Relaxed crystal structures

LiBaSF (Cmcm), relaxed in HSE06:
{"group": "Cmcm", "cell": {"a": 4.295, "b": 11.953, "c": 6.068}, "sites": [["Ba", "4c", 0, 0.3782, 0.25], ["Li", "4c", 0, 0.093, 0.25], ["S", "4c", 0, 0.684, 0.25], ["F", "4a", 0, 0, 0]]}

LiBaSF (R-3m), relaxed in HSE06:
{"group": "R-3m", "cell": {"a": 4.316, "c": 32.163}, "sites": [["Ba", "6c", 0, 0, 0.3903], ["Li", "6c", 0, 0, 0.1913], ["S", "6c", 0, 0, 0.1164], ["F", "6c", 0, 0, 0.3059]]}

CsMgSF (Cmcm), relaxed in HSE06:
{"group": "Cmcm", "cell": {"a": 4.13, "b": 15.249, "c": 6.701}, "sites": [["Cs", "4c", 0, 0.3377, 0.25], ["Mg", "4c", 0, 0.0675, 0.25], ["S", "4c", 0, 0.6496, 0.25], ["F", "4a", 0, 0, 0]]}

CsBeSF (P-6m2), relaxed in HSE06:
{"group": "P-6m2", "cell": {"a": 9.071, "c": 4.429}, "sites": [["Cs", "3k", 0.4965, 0.5035, 0.5], ["Be", "3j", 0.1179, 0.8821, 0], ["S", "3j", 0.8653, 0.1347, 0], ["F", "3j", 0.2128, 0.7872, 0]]}
